Relaxed structures from a DFT study of randomly placed N vacancies in Ta2N (P-3m1); 12.1 per 100 lattice sites, or 36% of the N sites

They can include metastable forms, forms that only their symmetry keeps from distorting, and reference structures, such as a clean host or a free molecule. Many lattices were held, and may come from another functional. Learned potentials proposed many of the starting structures, and made any amorphous part.

A periodic cell (42 N and 132 Ta atoms), relaxed in PBEsol with the lattice free:
174
Lattice="5.6961 -5.8065 9.6206 8.475 10.3386 -0.6497 -8.1026 8.0576 9.8828" pbc="T T T"
Ta 7.183 9.553 0.723
Ta 5.741 6.937 0.838
Ta 4.344 4.315 0.987
Ta 0.145 1.899 1.138
Ta 8.279 8.364 3.014
Ta 6.728 11.085 3.004
Ta 6.73 5.672 3.216
Ta 5.329 8.514 3.158
Ta 3.776 11.24 3.185
Ta 3.855 5.951 3.264
Ta 2.27 8.58 3.257
Ta 4.173 0.531 3.355
Ta 5.397 3.057 3.353
Ta 2.517 3.369 3.376
Ta 1.203 0.684 3.519
Ta 0.761 5.921 3.522
Ta -0.505 3.269 3.629
N 9.87 7.484 4.25
N 8.283 10.201 4.23
N 8.434 4.892 4.372
N 6.892 7.56 4.37
N 5.339 10.359 4.403
N 3.789 13.058 4.384
N 3.88 7.75 4.483
N 2.34 10.409 4.476
N 2.513 5.129 4.633
N 0.91 7.82 4.639
N 2.767 -0.202 4.745
N 1.207 2.482 4.736
Ta 11.558 6.686 5.395
Ta 8.453 6.677 5.615
Ta 6.896 9.415 5.612
Ta 5.495 12.25 5.559
Ta 3.782 14.874 5.585
Ta 5.464 6.828 5.746
Ta 3.923 9.545 5.712
Ta 2.416 12.223 5.705
Ta 5.727 1.401 5.845
Ta 7.081 4.013 5.76
Ta 4.223 4.314 5.772
Ta 2.906 1.663 5.882
Ta 2.503 6.925 5.866
Ta 0.929 9.647 5.85
Ta 4.328 -1.12 5.986
Ta 1.231 4.234 6.015
Ta -1.63 4.529 6.005
Ta 1.399 -1.033 6.101
Ta -0.132 1.658 6.13
Ta -0.407 7.028 6.073
Ta 11.276 2.804 7.843
Ta 12.421 5.348 7.861
Ta 3.443 11.091 7.947
Ta 8.356 2.869 7.983
Ta 9.423 5.478 7.997
Ta 7.823 8.115 8.031
Ta 4.986 8.338 7.962
Ta 6.277 10.877 8.007
Ta 4.718 13.665 7.987
Ta 6.888 0.252 8.129
Ta 5.359 2.995 8.088
Ta 6.468 5.541 8.104
Ta 1.782 13.779 8.103
Ta -1.028 13.998 8.101
Ta 3.487 5.694 8.243
Ta -0.89 8.683 8.189
Ta 0.432 11.155 8.235
Ta 3.908 0.401 8.288
Ta 2.369 3.062 8.266
Ta 1.963 8.413 8.263
Ta -2.469 11.421 8.259
Ta 5.28 -2.373 8.364
Ta 2.423 -2.201 8.408
Ta 0.876 0.483 8.436
Ta 0.575 5.73 8.369
Ta -2.218 6.057 8.363
Ta -0.798 3.12 8.486
Ta -5.109 6.062 8.535
Ta -3.908 8.7 8.478
N 9.586 7.327 9.14
N 7.99 10.052 9.128
N 9.891 2.015 9.221
N 1.97 15.676 9.23
N 6.92 2.136 9.31
N 8.451 -0.603 9.384
N 3.694 7.596 9.364
N 2.148 10.347 9.352
N -0.972 15.796 9.355
N 5.468 -0.465 9.499
N 3.961 2.259 9.484
N -2.363 13.174 9.512
N 5.699 -5.751 9.621
N 2.497 -0.361 9.632
N 0.946 2.352 9.606
N -2.169 7.887 9.595
N -3.784 10.565 9.622
N -3.513 5.207 9.759
Ta 11.334 6.561 10.269
Ta 5.302 12.191 10.35
Ta 10.035 3.916 10.363
Ta 7.127 4.023 10.453
Ta 5.429 6.797 10.473
Ta 6.679 9.3 10.537
Ta 3.872 9.53 10.48
Ta 2.374 12.225 10.468
Ta 3.548 14.836 10.455
Ta 8.474 1.242 10.573
Ta 4.168 4.155 10.596
Ta 8.301 6.548 10.554
Ta -0.656 12.402 10.628
Ta 0.589 14.934 10.586
Ta 7 -1.304 10.745
Ta 5.538 1.413 10.713
Ta 1.202 4.257 10.706
Ta -0.424 7.084 10.677
Ta 2.546 1.495 10.839
Ta 2.42 6.844 10.763
Ta 0.839 9.627 10.76
Ta -2.043 9.798 10.758
Ta 4.084 -1.227 10.882
Ta -1.767 4.456 10.862
Ta 1.112 -1.183 10.987
Ta -0.388 1.542 10.988
Ta -3.442 7.03 10.968
Ta -6.36 7.264 10.998
Ta -5.108 9.791 11.039
Ta 4.736 13.568 12.718
Ta 6.488 5.446 12.83
Ta 4.881 8.261 12.795
Ta 6.128 10.794 12.833
Ta 3.272 11.089 12.844
Ta 7.7 8.057 12.886
Ta 1.731 13.759 12.886
Ta 3.527 5.67 12.991
Ta 1.979 8.435 12.994
Ta 0.317 11.141 13.004
Ta 3.674 0.332 13.097
Ta 4.925 2.869 13.085
Ta 2.08 3.129 13.12
Ta 0.417 5.726 13.126
Ta -1.014 8.454 13.106
Ta -0.832 3.107 13.227
Ta 2.315 -2.245 13.276
Ta 0.744 0.433 13.296
Ta -2.512 5.803 13.324
Ta -5.344 6.055 13.387
N 7.842 9.966 13.982
N 3.301 12.878 14.109
N 5.097 4.769 14.217
N 3.559 7.501 14.221
N 1.929 10.249 14.24
N 2.083 4.93 14.329
N 0.573 7.561 14.313
N -1.027 10.296 14.367
N 2.355 -0.442 14.512
N 0.75 2.253 14.497
N -2.381 7.656 14.473
N -2.178 2.369 14.623
Ta 3.708 9.431 15.317
Ta 4.878 12.043 15.335
Ta 5.258 6.673 15.355
Ta 6.519 9.182 15.402
Ta 2.158 6.736 15.541
Ta 1.938 12.054 15.479
Ta 2.477 1.455 15.627
Ta 3.67 4.084 15.58
Ta 0.572 9.37 15.56
Ta 0.759 4.054 15.707
Ta -0.827 6.788 15.708
Ta -2.061 4.243 15.769
Ta -0.625 1.429 15.858
Ta 6.123 10.821 17.629
Ta 1.737 8.244 17.889
Ta -1.096 3.06 18.081
Ta 0.143 5.552 18.128

A periodic cell (42 N and 132 Ta atoms), relaxed in PBEsol with the lattice free:
174
Lattice="10.6475 8.4112 0.2549 -3.7341 7.6061 9.351 7.5082 -7.9691 10.2557" pbc="T T T"
Ta 2.842 1.955 1.304
Ta 4.52 4.681 1.411
Ta 7.331 4.913 1.361
Ta 9.092 7.472 1.483
Ta 0.567 3.293 3.599
Ta 3.398 3.563 3.634
Ta 4.917 6.302 3.655
Ta 6.634 8.892 3.714
Ta 3.188 -1.904 3.769
Ta 1.952 0.67 3.759
Ta 4.79 0.957 3.765
Ta 6.43 3.572 3.8
Ta 7.868 6.326 3.778
Ta 9.534 9.119 3.789
Ta 9.305 3.775 3.893
Ta 10.842 6.491 3.918
N 0.359 5.212 4.724
N 3.336 5.419 4.868
N 4.882 8.086 4.867
N 4.748 2.744 4.986
N 6.292 5.446 4.987
N 9.497 10.91 5.013
N 4.596 -2.629 5.116
N 6.107 0.09 5.122
N 9.283 5.583 5.146
N 10.675 2.946 5.246
N 10.865 8.275 5.156
N 9.073 0.228 5.253
N 12.269 5.664 5.266
Ta -1.175 4.319 5.965
Ta 3.161 7.322 6.015
Ta 0.195 1.642 6.132
Ta 3.038 1.93 6.145
Ta 1.788 4.529 6.078
Ta 4.922 9.891 6.09
Ta 4.724 4.55 6.185
Ta 6.238 7.259 6.245
Ta 4.422 -0.732 6.292
Ta 7.716 4.685 6.329
Ta 9.152 7.463 6.315
Ta 7.908 10.032 6.27
Ta 6.057 1.887 6.362
Ta 9.018 2.088 6.413
Ta 5.951 -3.385 6.513
Ta 7.504 -0.635 6.486
Ta 10.666 4.739 6.464
Ta 12.196 7.439 6.519
Ta 12.04 2.14 6.61
Ta 13.709 4.83 6.577
Ta -0.72 5.929 8.242
Ta 0.928 8.539 8.288
Ta 0.709 3.31 8.366
Ta 2.182 6.004 8.357
Ta 5.398 11.457 8.427
Ta 5.057 6.092 8.503
Ta 3.935 8.709 8.467
Ta 7.11 14.072 8.456
Ta 3.284 -1.984 8.628
Ta 2.188 0.635 8.608
Ta 3.721 3.284 8.595
Ta 6.517 3.536 8.62
Ta 8.008 6.213 8.625
Ta 6.899 8.781 8.628
Ta 8.514 11.414 8.648
Ta 5.104 0.67 8.728
Ta 6.294 -1.886 8.77
Ta 7.943 0.957 8.755
Ta 9.452 3.602 8.777
Ta 10.943 6.32 8.762
Ta 9.882 8.876 8.755
Ta 9.318 -1.746 8.943
Ta 12.381 3.722 8.897
Ta 7.911 -4.547 8.977
Ta 11.025 0.883 8.992
Ta 13.87 1.156 9.023
Ta 15.417 3.844 8.993
Ta 12.425 -1.715 9.174
N -3.701 7.559 9.345
N -0.735 7.743 9.471
N 0.621 5.112 9.609
N 3.746 10.586 9.598
N 5.386 13.284 9.61
N 2.026 2.476 9.743
N 3.523 5.201 9.732
N 6.76 10.646 9.76
N 6.463 5.363 9.86
N 4.708 -2.727 9.971
N 7.869 2.719 10.013
N 9.403 5.433 9.984
N 6.167 -5.367 10.087
N 7.71 -2.616 10.119
N 9.25 0.08 10.142
N 10.834 2.785 10.123
N 12.384 5.6 10.112
N 13.834 2.973 10.227
N 10.688 -2.541 10.268
N 15.239 0.341 10.385
Ta -1.068 4.286 10.733
Ta -2.293 6.832 10.712
Ta 2.026 9.781 10.71
Ta 0.582 6.929 10.847
Ta 1.983 4.3 10.944
Ta 3.361 7.129 10.857
Ta 6.278 7.24 10.987
Ta 5.082 9.844 10.97
Ta 6.727 12.437 10.972
Ta 4.509 -0.842 11.125
Ta 6.155 1.927 11.142
Ta 4.926 4.497 11.1
Ta 9.241 7.329 11.127
Ta 10.934 10.145 11.137
Ta 3.305 1.685 11.189
Ta 7.842 4.557 11.207
Ta 12.187 7.478 11.244
Ta 8.086 9.862 11.153
Ta 6.13 -3.531 11.296
Ta 7.496 -0.689 11.279
Ta 10.822 4.662 11.32
Ta 9.26 1.9 11.362
Ta 13.788 4.791 11.445
Ta 7.518 -6.194 11.484
Ta 9.083 -3.391 11.489
Ta 10.626 -0.73 11.499
Ta 13.528 -0.445 11.514
Ta 12.274 2.066 11.473
Ta 15.233 2.152 11.59
Ta 3.963 8.579 13.232
Ta 3.857 3.259 13.343
Ta 2.475 5.842 13.293
Ta 1.029 3.047 13.355
Ta 5.382 6.04 13.383
Ta 6.989 8.7 13.422
Ta 8.541 11.441 13.382
Ta 2.349 0.399 13.467
Ta 8.263 6.115 13.505
Ta 9.939 8.867 13.467
Ta 6.473 -2.033 13.62
Ta 5.349 0.611 13.584
Ta 6.85 3.308 13.604
Ta 9.667 3.582 13.632
Ta 11.216 6.258 13.631
Ta 8.231 0.689 13.716
Ta 11.066 0.981 13.732
Ta 14.189 6.294 13.737
Ta 9.401 -1.858 13.76
Ta 12.628 3.622 13.768
Ta 15.602 3.698 13.909
N 5.179 2.481 14.732
N 9.917 10.618 14.738
N 6.715 5.204 14.751
N 11.257 8.019 14.847
N 4.938 -2.861 14.874
N 9.662 5.355 14.893
N 11.027 2.743 14.996
N 12.63 5.412 14.97
N 14.025 2.808 15.113
Ta 3.496 1.684 15.862
Ta 5.059 4.363 15.897
Ta 4.768 -0.983 15.986
Ta 6.686 7.031 15.975
Ta 9.567 7.193 16.049
Ta 7.652 -0.818 16.108
Ta 9.3 1.943 16.115
Ta 8.098 4.483 16.144
Ta 11.287 9.766 16.077
Ta 6.458 1.751 16.175
Ta 11.056 4.538 16.238
Ta 12.614 7.201 16.209
Ta 14.026 4.621 16.349
Ta 5.381 0.473 18.354
Ta 7.127 3.161 18.523
Ta 9.923 3.343 18.452
Ta 11.549 6.181 18.519
Ta 13.118 8.844 18.485

A periodic cell (42 N and 132 Ta atoms), relaxed in PBEsol with the lattice free:
174
Lattice="-6.2921 5.4935 10.0231 -11.0087 -7.752 -5.2758 3.1436 -9.5208 9.2233" pbc="T T T"
Ta -11.014 -9.011 -1.771
Ta -12.596 -6.485 -1.608
Ta -9.475 -6.347 -1.505
Ta -7.796 -3.909 -1.419
Ta -4.744 -3.857 -1.412
N -9.445 -9.974 -0.556
N -11.046 -7.437 -0.389
N -6.283 -4.978 -0.28
N -12.613 -4.95 -0.219
Ta -7.919 -11.061 0.589
Ta -6.291 -8.608 0.684
Ta -9.489 -8.396 0.809
Ta -7.795 -6.106 0.862
Ta -4.74 -5.908 0.928
Ta -11.08 -5.876 1.006
Ta -9.388 -3.653 1.005
Ta -6.305 -3.473 1.147
Ta -3.164 -3.39 1.136
Ta -4.703 -1.111 1.095
Ta -1.524 -1.093 1.115
Ta -12.573 -3.409 1.167
Ta -7.857 -13.9 2.869
Ta -9.473 -11.408 2.992
Ta -6.395 -11.402 2.963
Ta -4.757 -8.909 3.098
Ta -10.959 -8.807 3.12
Ta -7.84 -8.834 3.088
Ta -3.168 -6.398 3.272
Ta -9.379 -6.32 3.258
Ta -6.283 -6.246 3.283
Ta -14.097 -3.839 3.332
Ta -12.507 -6.189 3.372
Ta -10.937 -3.804 3.376
Ta -7.858 -3.801 3.379
Ta -4.709 -3.826 3.393
Ta -1.574 -3.845 3.366
Ta -9.421 -1.252 3.519
Ta -3.155 -1.295 3.496
Ta -6.29 -1.17 3.549
N -6.301 -14.816 4.103
N -7.923 -12.309 4.245
N -3.189 -9.851 4.321
N -9.418 -9.755 4.329
N -6.303 -9.804 4.335
N -4.73 -7.292 4.467
N -1.589 -7.322 4.496
N -10.983 -7.239 4.502
N -7.824 -7.243 4.484
N -3.134 -4.761 4.593
N -9.409 -4.717 4.629
N -0.003 -4.749 4.609
N -14.136 -2.296 4.729
N -11.039 -2.214 4.727
N -7.825 -2.197 4.726
N -4.727 -2.206 4.718
N -1.563 -2.215 4.704
N -9.397 0.29 4.897
N -3.148 0.288 4.884
Ta -7.841 -15.807 5.324
Ta -9.485 -13.37 5.395
Ta -6.397 -13.247 5.471
Ta -4.723 -10.938 5.466
Ta -10.971 -10.679 5.582
Ta -7.855 -10.685 5.567
Ta -12.525 -8.292 5.643
Ta -3.158 -8.281 5.697
Ta -0.004 -8.278 5.684
Ta -6.274 -8.179 5.694
Ta -9.401 -8.14 5.711
Ta -14.07 -5.918 5.775
Ta -4.69 -5.681 5.848
Ta -1.585 -5.684 5.837
Ta 1.519 -5.698 5.845
Ta -7.838 -5.63 5.846
Ta -15.693 -3.464 5.835
Ta -10.956 -5.665 5.879
Ta -12.588 -3.313 5.899
Ta -6.271 -3.226 5.919
Ta -9.421 -3.089 5.946
Ta -3.15 -3.139 5.948
Ta -0.032 -3.128 5.946
Ta -14.222 -0.756 6.136
Ta -4.681 -0.659 6.144
Ta -10.97 -0.646 6.112
Ta -7.843 -0.636 6.12
Ta -1.604 -0.637 6.123
Ta -6.22 1.729 6.215
Ta -3.163 1.873 6.285
Ta -12.641 -11.067 7.817
Ta -9.45 -11.103 7.81
Ta -6.279 -11.15 7.811
Ta 0.014 -11.063 7.758
Ta -11.026 -13.425 7.854
Ta -7.911 -13.435 7.851
Ta -3.165 -10.944 7.916
Ta -7.863 -8.682 8.018
Ta -11.037 -8.633 8.017
Ta -4.786 -8.641 7.997
Ta -1.525 -8.647 7.982
Ta 1.602 -8.523 8.064
Ta -14.151 -8.446 8.092
Ta -15.765 -6.054 8.08
Ta -0.061 -6.135 8.141
Ta -9.398 -6.146 8.167
Ta -3.168 -6.135 8.177
Ta -6.277 -5.96 8.232
Ta -12.561 -5.903 8.229
Ta -10.969 -3.589 8.237
Ta -7.846 -3.544 8.257
Ta -4.659 -3.489 8.289
Ta -14.222 -3.398 8.316
Ta -1.571 -3.412 8.35
Ta -12.534 -1.038 8.383
Ta -9.409 -1.013 8.395
Ta -6.295 -0.826 8.513
Ta -3.183 -0.808 8.539
Ta -7.908 1.62 8.648
Ta -6.329 3.932 8.572
Ta -4.719 1.651 8.668
N -9.416 -9.562 9.227
N -6.294 -9.604 9.224
N 0.022 -9.582 9.197
N -12.615 -9.531 9.238
N -7.84 -7.077 9.388
N -4.7 -7.074 9.395
N -1.61 -7.075 9.392
N -11.014 -7.038 9.379
N -9.412 -4.504 9.465
N -3.129 -4.491 9.487
N -0.032 -4.532 9.496
N -11.018 -2.002 9.592
N -7.845 -1.944 9.621
N -4.743 -1.916 9.628
N -9.478 0.552 9.767
N -6.254 5.428 10
Ta -4.766 -10.703 10.325
Ta -11.013 -10.599 10.345
Ta -7.873 -10.653 10.353
Ta -3.164 -8.203 10.51
Ta -12.526 -7.975 10.612
Ta -9.412 -8.018 10.62
Ta -6.273 -8.022 10.601
Ta -0.057 -8.038 10.565
Ta -4.65 -5.462 10.716
Ta -10.997 -5.43 10.711
Ta -7.871 -5.435 10.711
Ta -1.575 -5.445 10.716
Ta -6.308 -2.988 10.787
Ta -9.432 -2.9 10.818
Ta -3.214 -2.878 10.848
Ta -7.944 -0.37 11.007
Ta -6.288 1.878 11.012
Ta -4.721 -0.414 11.07
Ta -12.55 -10.887 12.76
Ta -9.429 -10.675 12.808
Ta -1.549 -8.277 12.88
Ta -9.472 -5.901 12.922
Ta -6.267 -5.88 12.932
Ta -11.046 -8.224 13
Ta -7.837 -8.184 13.007
Ta -4.684 -8.167 12.987
Ta -3.107 -5.722 13.097
Ta -4.787 -3.361 13.125
Ta -7.896 -3.443 13.156
Ta -6.308 -0.872 13.301
N -1.568 -6.735 14.273
N -6.314 -4.347 14.347
N -4.711 -1.79 14.511
Ta -9.48 -7.924 15.397
Ta -6.264 -7.711 15.53
Ta -7.92 -5.454 15.47
Ta -4.755 -5.39 15.451
Ta -1.6 -5.182 15.654
Ta -3.173 -2.83 15.655
